Relaxed point defects in CdTlMgAgSe4 (P-42c)

Each is one defect in a periodic cell, named by the atoms that it adds and removes. Nearby atoms may have rearranged, and its site needn't be the most stable one. Unless it was free, the lattice is the bulk crystal's, which may come from another functional.

One Tl vacancy (Ag8Cd8Mg8Se32Tl7, net moment 1 μB), relaxed in r2SCAN:
63
Lattice="-12.1994 0 0 0 -12.1994 0 18.299 18.299 12.191" pbc="T T T"
Tl -3.183 -9.183 0.017
Cd -0.086 -6.377 0.119
Cd -6.137 -6.197 0.12
Se 1.471 -10.051 0.985
Se -4.627 -4.501 1.517
Se -7.618 -1.576 1.482
Se -1.403 -1.476 1.538
Se -7.653 -7.695 1.553
Se 1.398 -4.635 1.58
Se -4.702 1.46 1.58
Se -1.771 -7.64 1.709
Mg -0.047 3.104 2.911
Ag 3.111 -6.111 2.984
Mg -0.024 -3.06 3.03
Mg -6.129 -3.043 2.992
Ag -3.037 -0.004 3.017
Mg -6.157 3.076 2.975
Ag -3.239 -5.962 3.176
Ag 3.34 -0.296 3.324
Se 4.63 -4.589 4.501
Se -1.524 -4.524 4.539
Se -4.649 -1.527 4.483
Se -1.423 1.528 4.466
Se 4.593 1.581 4.538
Se -4.709 4.55 4.548
Se 1.446 4.573 4.459
Se 1.471 -1.596 4.552
Tl -3.022 3.086 6.003
Cd -0.002 -0.02 6.093
Cd 6.069 -0.01 6.083
Tl 2.96 3.065 6.09
Cd -0.046 6.078 6.066
Tl 9.043 9.136 6.106
Cd 6.079 6.108 6.172
Tl 3.109 9.114 6.154
Se 7.622 1.518 7.619
Se 1.529 1.444 7.697
Se 4.503 4.589 7.685
Se 10.65 4.594 7.672
Se 1.489 7.573 7.654
Se 10.678 10.64 7.66
Se 7.566 7.633 7.759
Se 4.65 10.681 7.754
Mg 9.408 12.449 8.842
Mg 2.934 6.029 9.13
Ag 12.099 2.947 9.183
Ag 6.069 3.048 9.175
Mg 9.193 6.15 9.167
Mg 3.094 12.194 9.166
Ag 12.221 9.051 9.254
Ag 6.123 9.241 9.468
Se 13.702 4.514 10.613
Se 7.586 4.678 10.589
Se 4.381 7.558 10.579
Se 10.603 7.639 10.631
Se 13.71 10.759 10.599
Se 4.671 13.569 10.666
Se 10.574 13.622 10.718
Se 7.635 9.966 11.477
Cd 12.119 6.125 12.052
Cd 6.089 6.271 12.143
Tl 8.979 15.245 12.189
Tl 15.342 15.247 12.163
